Relaxed crystal structures

CoAlO3 (R3c), relaxed in r2SCAN:
{"group": "R3c", "cell": {"a": 4.759, "c": 12.98}, "sites": [["Al", "6a", 0, 0, 0.354], ["Co", "6a", 0, 0, 0.1571], ["O", "18b", 0.3081, 0.0076, 0.2542]]}

CoAlO3 (R3c), relaxed in r2SCAN0:
{"group": "R3c", "cell": {"a": 4.726, "c": 12.89}, "sites": [["Al", "6a", 0, 0, 0.354], ["Co", "6a", 0, 0, 0.157], ["O", "18b", 0.3072, 0.0054, 0.2529]]}

AlRhO3 (R3c), relaxed in r2SCAN:
{"group": "R3c", "cell": {"a": 4.968, "c": 13.414}, "sites": [["Al", "6a", 0, 0, 0.354], ["Rh", "6a", 0, 0, 0.1557], ["O", "18b", 0.3192, 0.0329, 0.2555]]}

CoAlO3 (P63/mmc), no spin, relaxed in r2SCAN:
{"group": "P6_3/mmc", "cell": {"a": 3.003, "c": 11.366}, "sites": [["Al", "2c", "1/3", "2/3", 0.25], ["Co", "2a", 0, 0, 0], ["O", "2d", "1/3", "2/3", 0.75], ["O", "4f", "1/3", "2/3", 0.0804]]}

AlRhO3 (P63/mmc), relaxed in r2SCAN:
{"group": "P6_3/mmc", "cell": {"a": 3.13, "c": 11.52}, "sites": [["Al", "2c", "1/3", "2/3", 0.25], ["Rh", "2a", 0, 0, 0], ["O", "2d", "1/3", "2/3", 0.75], ["O", "4f", "1/3", "2/3", 0.0849]]}

AlNbO3 (P-6m2), relaxed in r2SCAN:
{"group": "P-6m2", "cell": {"a": 3.027, "c": 6.418}, "sites": [["Al", "1a", 0, 0, 0], ["Nb", "1d", "1/3", "2/3", 0.5], ["O", "1c", "1/3", "2/3", 0], ["O", "2g", 0, 0, 0.3026]]}

CoAlO3 (R32), relaxed in r2SCAN:
{"group": "R32", "cell": {"a": 4.745, "c": 13.041}, "sites": [["Co", "6c", 0, 0, 0.097], ["Al", "6c", 0, 0, 0.3998], ["O", "9d", 0.3096, 0, 0], ["O", "9e", 0.697, 0, 0.5]]}

CoAlO3 (R-3), no spin, relaxed in r2SCAN:
{"group": "R-3", "cell": {"a": 4.778, "c": 12.929}, "sites": [["Al", "6c", 0, 0, 0.3537], ["Co", "6c", 0, 0, 0.1556], ["O", "18f", 0.3041, -0.0005, 0.2509]]}

AlIrO3 (P63/mmc), relaxed in r2SCAN:
{"group": "P6_3/mmc", "cell": {"a": 3.179, "c": 11.37}, "sites": [["Al", "2c", "1/3", "2/3", 0.25], ["Ir", "2a", 0, 0, 0], ["O", "2d", "1/3", "2/3", 0.75], ["O", "4f", "1/3", "2/3", 0.0828]]}

CoAlO3 (C2/m), relaxed in r2SCAN:
{"group": "C2/m", "cell": {"a": 11.643, "b": 2.922, "c": 5.627, "beta": 103.84}, "sites": [["Al", "4i", 0.0918, 0, 0.805], ["Co", "4i", 0.3393, 0, 0.67], ["O", "4i", 0.168, 0, 0.1169], ["O", "4i", 0.1719, 0, 0.5646], ["O", "4i", 0.4918, 0, 0.249]]}

CoAlO3 (Pna21), relaxed in r2SCAN:
{"group": "Pna2_1", "cell": {"a": 4.962, "b": 4.815, "c": 6.921}, "sites": [["Al", "4a", 0.0314, 0.5004, 0.11], ["Co", "4a", 0.4614, 0.4997, 0.8988], ["O", "4a", 0.0984, 0.3608, 0.8483], ["O", "4a", 0.3902, 0.3568, 0.1517], ["O", "4a", 0.2493, 0.801, 0.0045]]}
